Relaxed crystal structures

MgTiMo(PO4)3 (R3c), relaxed in r2SCAN+U+rVV10:
{"group": "R3c", "cell": {"a": 8.648, "c": 20.662}, "sites": [["Mg", "6a", 0, 0, -0.0018], ["Ti", "6a", 0, 0, 0.1438], ["Mo", "6a", 0, 0, 0.3573], ["P", "18b", 0.0084, 0.3017, 0.2489], ["O", "18b", 0.0106, 0.1871, 0.9249], ["O", "18b", 0.0252, 0.2162, 0.3092], ["O", "18b", 0.1432, 0.478, 0.8553], ["O", "18b", 0.1736, 0.4892, 0.2387]]}

TiSb(PO4)3 (R-3), relaxed in r2SCAN+U+rVV10:
{"group": "R-3", "cell": {"a": 8.277, "c": 22.178}, "sites": [["Ti", "6c", 0, 0, 0.1411], ["Sb", "6c", 0, 0, 0.3519], ["P", "18f", 0.2884, 0.0022, 0.2498], ["O", "18f", 0.1844, -0.0095, 0.1925], ["O", "18f", 0.1707, 0.2009, 0.0898], ["O", "18f", 0.224, 0.0816, 0.3023], ["O", "18f", 0.0878, -0.1345, 0.4023]]}

Ti3W(PO4)6 (R3), relaxed in r2SCAN+U+rVV10:
{"group": "R3", "cell": {"a": 8.454, "c": 21.809}, "sites": [["Ti", "3a", 0, 0, 0.142], ["W", "3a", 0, 0, 0.3589], ["Ti", "3a", 0, 0, 0.8582], ["Ti", "3a", 0, 0, 0.6388], ["P", "9b", 0.2839, -0.0018, 0.2473], ["P", "9b", -0.2766, 0.0005, 0.7505], ["O", "9b", 0.1484, -0.0589, 0.195], ["O", "9b", 0.2144, 0.1545, 0.0942], ["O", "9b", 0.1861, 0.007, 0.3075], ["O", "9b", 0.0021, -0.1808, 0.4084], ["O", "9b", -0.1463, 0.0641, 0.8045], ["O", "9b", -0.2165, -0.1457, 0.9061], ["O", "9b", -0.1893, -0.006, 0.6909], ["O", "9b", 0.0066, 0.189, 0.5893]]}

PbTi3(P2O7)4 (R3), relaxed in r2SCAN+U+rVV10:
{"group": "R3", "cell": {"a": 11.297, "c": 13.956}, "sites": [["Pb", "3a", 0, 0, 0.0237], ["Ti", "9b", 0.6657, 0.8357, 0.3316], ["P", "3a", 0, 0, 0.3864], ["P", "3a", 0, 0, 0.6116], ["P", "9b", 0.4164, 0.0925, 0.2119], ["P", "9b", 0.6184, 0.9139, 0.8077], ["O", "3a", 0, 0, 0.4992], ["O", "9b", 0.3979, 0.2193, 0.1867], ["O", "9b", 0.8563, 0.9556, 0.3547], ["O", "9b", 0.1422, 0.0408, 0.6449], ["O", "9b", 0.0022, 0.2928, 0.27], ["O", "9b", 1.0064, 0.6944, 0.7181], ["O", "9b", 0.8808, 0.8232, 0.9368], ["O", "9b", 0.1607, 0.1082, 0.1245], ["O", "9b", 0.5919, 0.569, 0.1236], ["O", "9b", 0.4113, 0.4125, 0.8765]]}

TiP2O7 (R3), relaxed in r2SCAN+U+rVV10:
{"group": "R3", "cell": {"a": 11.327, "c": 13.761}, "sites": [["Ti", "3a", 0, 0, 0.0237], ["Ti", "9b", 0.6634, 0.8307, 0.3326], ["P", "3a", 0, 0, 0.3844], ["P", "3a", 0, 0, 0.6122], ["P", "9b", 0.4166, 0.1016, 0.2148], ["P", "9b", 0.6087, 0.9184, 0.8021], ["O", "3a", 0, 0, 0.4986], ["O", "9b", 0.3785, 0.213, 0.1834], ["O", "9b", 0.8553, 0.9498, 0.3526], ["O", "9b", 0.1406, 0.036, 0.6459], ["O", "9b", -0.0026, 0.2944, 0.2763], ["O", "9b", 1.002, 0.6898, 0.7138], ["O", "9b", 0.8777, 0.8491, 0.9412], ["O", "9b", 0.1438, 0.1247, 0.1096], ["O", "9b", 0.5924, 0.5607, 0.129], ["O", "9b", 0.4235, 0.4189, 0.8725]]}

TiWO2(PO4)2 (P4/n), relaxed in r2SCAN+U+rVV10:
{"group": "P4/n", "origin": 2, "cell": {"a": 6.248, "c": 8.036}, "sites": [["W", "2c", 0.25, 0.25, 0.1227], ["Ti", "2c", 0.25, 0.25, 0.5964], ["P", "4f", 0.25, 0.75, 0.2585], ["O", "2c", 0.25, 0.25, 0.9077], ["O", "2c", 0.25, 0.25, 0.3803], ["O", "8g", 0.2909, 0.5555, 0.142], ["O", "8g", 0.2947, 0.5525, 0.64]]}

PbTi2Si2O(PO4)6 (R-3), relaxed in r2SCAN+U+rVV10:
{"group": "R-3", "cell": {"a": 8.309, "c": 25.674}, "sites": [["Pb", "3a", 0, 0, 0], ["Ti", "6c", 0, 0, 0.1855], ["Si", "6c", 0, 0, 0.4374], ["P", "18f", 0.2956, 0.2912, 0.0933], ["O", "3b", 0, 0, 0.5], ["O", "18f", 0.1835, 0.1935, 0.1413], ["O", "18f", 0.2414, 0.1685, 0.0453], ["O", "18f", 0.2628, 0.4594, 0.0815], ["O", "18f", 0.5015, 0.3719, 0.1034]]}

TiV(PO4)3 (R-3), relaxed in r2SCAN+U+rVV10:
{"group": "R-3", "cell": {"a": 8.332, "c": 21.482}, "sites": [["Ti", "6c", 0, 0, 0.1406], ["V", "6c", 0, 0, 0.3616], ["P", "18f", 0.2759, -0.0061, 0.2499], ["O", "18f", 0.1433, -0.0699, 0.1952], ["O", "18f", 0.2199, 0.1492, 0.0924], ["O", "18f", 0.1802, -0.004, 0.3104], ["O", "18f", -0.0073, -0.1833, 0.4093]]}

BiTi(PO4)3 (R-3), relaxed in r2SCAN+U+rVV10:
{"group": "R-3", "cell": {"a": 8.404, "c": 22.408}, "sites": [["Ti", "6c", 0, 0, 0.1423], ["Bi", "6c", 0, 0, 0.353], ["P", "18f", 0.2926, 0.0089, 0.2485], ["O", "18f", 0.1885, 0.0062, 0.1932], ["O", "18f", 0.1686, 0.202, 0.0924], ["O", "18f", 0.2403, 0.0901, 0.3026], ["O", "18f", 0.0939, -0.139, 0.4071]]}

Cr2TiO8 (P-3m1), relaxed in r2SCAN+U+rVV10:
{"group": "P-3m1", "cell": {"a": 5.465, "c": 5.641}, "sites": [["Cr", "2d", "1/3", "2/3", 0.2928], ["Ti", "1a", 0, 0, 0], ["O", "2d", "1/3", "2/3", 0.5709], ["O", "6i", 0.1673, 0.8327, 0.1973]]}

TiMoSiO4(PO4)2 (P-1), relaxed in r2SCAN+U+rVV10:
{"group": "P-1", "cell": {"a": 8.757, "b": 8.733, "c": 8.851, "alpha": 57.98, "beta": 58.02, "gamma": 58.01}, "sites": [["Ti", "2i", 0.146, 0.1286, 0.1453], ["Mo", "2i", 0.3641, 0.3597, 0.3593], ["Si", "2i", 0.5275, 0.9649, 0.2453], ["P", "2i", 0.2476, 0.5241, 0.9729], ["P", "2i", 0.9701, 0.2492, 0.5255], ["O", "2i", 0.333, 0.9774, 0.2589], ["O", "2i", 0.2606, 0.3346, 0.9953], ["O", "2i", 0.9827, 0.2572, 0.3459], ["O", "2i", 0.2948, 0.033, 0.9483], ["O", "2i", 0.9391, 0.3125, 0.0339], ["O", "2i", 0.012, 0.9441, 0.3147], ["O", "2i", 0.483, 0.1381, 0.3044], ["O", "2i", 0.3029, 0.5014, 0.1245], ["O", "2i", 0.1242, 0.3161, 0.4868], ["O", "2i", 0.4086, 0.234, 0.5817], ["O", "2i", 0.5898, 0.4182, 0.2208], ["O", "2i", 0.2251, 0.5988, 0.4028]]}

Ti2GeMo(PO4)6 (R3), relaxed in r2SCAN+U+rVV10:
{"group": "R3", "cell": {"a": 8.329, "c": 21.677}, "sites": [["Ti", "3a", 0, 0, 0.1431], ["Mo", "3a", 0, 0, 0.3598], ["Ti", "3a", 0, 0, 0.859], ["Ge", "3a", 0, 0, 0.6407], ["P", "9b", 0.2814, -0.0126, 0.2479], ["P", "9b", -0.2747, -0.0021, 0.7497], ["O", "9b", 0.1406, -0.0749, 0.1959], ["O", "9b", 0.2204, 0.144, 0.0942], ["O", "9b", 0.183, -0.0045, 0.3084], ["O", "9b", -0.0085, -0.1899, 0.4084], ["O", "9b", -0.1408, 0.0707, 0.8033], ["O", "9b", -0.2214, -0.1506, 0.9053], ["O", "9b", -0.1874, -0.0033, 0.6886], ["O", "9b", 0.0159, 0.1846, 0.5897]]}

Ti2SnMo(PO4)6 (R3), relaxed in r2SCAN+U+rVV10:
{"group": "R3", "cell": {"a": 8.449, "c": 22.051}, "sites": [["Ti", "3a", 0, 0, 0.1448], ["Mo", "3a", 0, 0, 0.3585], ["Ti", "3a", 0, 0, 0.857], ["Sn", "3a", 0, 0, 0.6398], ["P", "9b", 0.2859, 0.0024, 0.2473], ["P", "9b", -0.2786, 0.0014, 0.7513], ["O", "9b", 0.1457, -0.0615, 0.1968], ["O", "9b", 0.2142, 0.1568, 0.0979], ["O", "9b", 0.1881, 0.0079, 0.3075], ["O", "9b", 0.0003, -0.1802, 0.4079], ["O", "9b", -0.1403, 0.0708, 0.8024], ["O", "9b", -0.2195, -0.1386, 0.9039], ["O", "9b", -0.2038, -0.0141, 0.6908], ["O", "9b", 0.0204, 0.2018, 0.5871]]}

Ti2MoSi(PO4)6 (R3), relaxed in r2SCAN+U+rVV10:
{"group": "R3", "cell": {"a": 8.284, "c": 21.472}, "sites": [["Si", "3a", 0, 0, 0.1459], ["Mo", "3a", 0, 0, 0.3616], ["Ti", "3a", 0, 0, 0.8584], ["Ti", "3a", 0, 0, 0.6387], ["P", "9b", 0.2743, -0.0072, 0.2454], ["P", "9b", -0.2942, -0.0186, 0.7517], ["O", "9b", 0.1328, -0.0658, 0.193], ["O", "9b", 0.197, 0.1312, 0.0982], ["O", "9b", 0.1789, -0.0084, 0.3083], ["O", "9b", -0.0179, -0.1973, 0.4092], ["O", "9b", -0.1533, 0.0588, 0.8042], ["O", "9b", -0.2246, -0.1458, 0.9056], ["O", "9b", -0.208, -0.0316, 0.6911], ["O", "9b", 0.0003, 0.1819, 0.5845]]}

TiSiP2TeO12 (P-1), relaxed in r2SCAN+U+rVV10:
{"group": "P-1", "cell": {"a": 8.807, "b": 8.839, "c": 8.813, "alpha": 55.92, "beta": 55.97, "gamma": 55.59}, "sites": [["Ti", "2i", 0.1494, 0.1331, 0.1372], ["Te", "2i", 0.355, 0.3525, 0.3436], ["Si", "2i", 0.5375, 0.9579, 0.2514], ["P", "2i", 0.249, 0.5384, 0.9614], ["P", "2i", 0.9634, 0.249, 0.5381], ["O", "2i", 0.3648, 0.989, 0.211], ["O", "2i", 0.2091, 0.3743, 0.9999], ["O", "2i", 0.9902, 0.214, 0.3763], ["O", "2i", 0.2488, 0.1268, 0.894], ["O", "2i", 0.8767, 0.2602, 0.1314], ["O", "2i", 0.1089, 0.8873, 0.2586], ["O", "2i", 0.518, 0.1732, 0.2134], ["O", "2i", 0.2156, 0.5325, 0.1614], ["O", "2i", 0.1643, 0.2264, 0.5192], ["O", "2i", 0.489, 0.1918, 0.5192], ["O", "2i", 0.5258, 0.5005, 0.1715], ["O", "2i", 0.1837, 0.5317, 0.484]]}

Ti2GeMo(PO4)6 (R3), relaxed in r2SCAN+U+rVV10:
{"group": "R3", "cell": {"a": 8.3, "c": 21.929}, "sites": [["Ti", "3a", 0, 0, 0.1423], ["Mo", "3a", 0, 0, 0.3547], ["Ti", "3a", 0, 0, 0.862], ["Ge", "3a", 0, 0, 0.6477], ["P", "9b", 0.286, -0.0108, 0.2503], ["P", "9b", -0.2824, -0.0103, 0.7494], ["O", "9b", 0.1807, -0.0213, 0.1927], ["O", "9b", 0.1787, 0.1887, 0.0896], ["O", "9b", 0.2066, 0.0583, 0.3031], ["O", "9b", 0.0672, -0.1498, 0.4003], ["O", "9b", -0.1777, 0.0192, 0.8084], ["O", "9b", -0.1767, -0.1982, 0.9123], ["O", "9b", -0.2112, -0.0765, 0.6966], ["O", "9b", -0.0803, 0.1296, 0.5989]]}

Ti2VP3O14 (R-3), relaxed in r2SCAN+U:
{"group": "R-3", "cell": {"a": 11.534, "c": 14.356}, "sites": [["Ti", "3a", 0, 0, 0], ["Ti", "9e", 0.5, 0, 0], ["V", "6c", 0, 0, 0.3799], ["P", "18f", 0.4091, 0.0918, 0.2016], ["O", "3b", 0, 0, 0.5], ["O", "9d", 0.5, 0, 0.5], ["O", "18f", 0.8496, 0.8785, 0.3449], ["O", "18f", 0.0278, 0.3487, 0.262], ["O", "18f", 0.8647, 0.8613, 0.9208], ["O", "18f", 0.6004, 0.5551, 0.1133]]}

TiWSiO4(PO4)2 (P-1), relaxed in r2SCAN+U+rVV10:
{"group": "P-1", "cell": {"a": 8.774, "b": 8.763, "c": 8.874, "alpha": 57.77, "beta": 57.86, "gamma": 57.86}, "sites": [["Ti", "2i", 0.1471, 0.1286, 0.146], ["W", "2i", 0.3626, 0.3596, 0.3577], ["Si", "2i", 0.5277, 0.964, 0.2458], ["P", "2i", 0.2469, 0.525, 0.9721], ["P", "2i", 0.9687, 0.2489, 0.5256], ["O", "2i", 0.3318, 0.9777, 0.2614], ["O", "2i", 0.2607, 0.335, 0.9965], ["O", "2i", 0.9807, 0.2583, 0.3462], ["O", "2i", 0.2963, 0.0342, 0.9493], ["O", "2i", 0.9397, 0.3122, 0.0344], ["O", "2i", 0.0126, 0.9443, 0.3148], ["O", "2i", 0.4845, 0.1385, 0.301], ["O", "2i", 0.3011, 0.5028, 0.1244], ["O", "2i", 0.1243, 0.3149, 0.4855], ["O", "2i", 0.4074, 0.2331, 0.5815], ["O", "2i", 0.5894, 0.418, 0.2203], ["O", "2i", 0.2248, 0.5987, 0.4018]]}
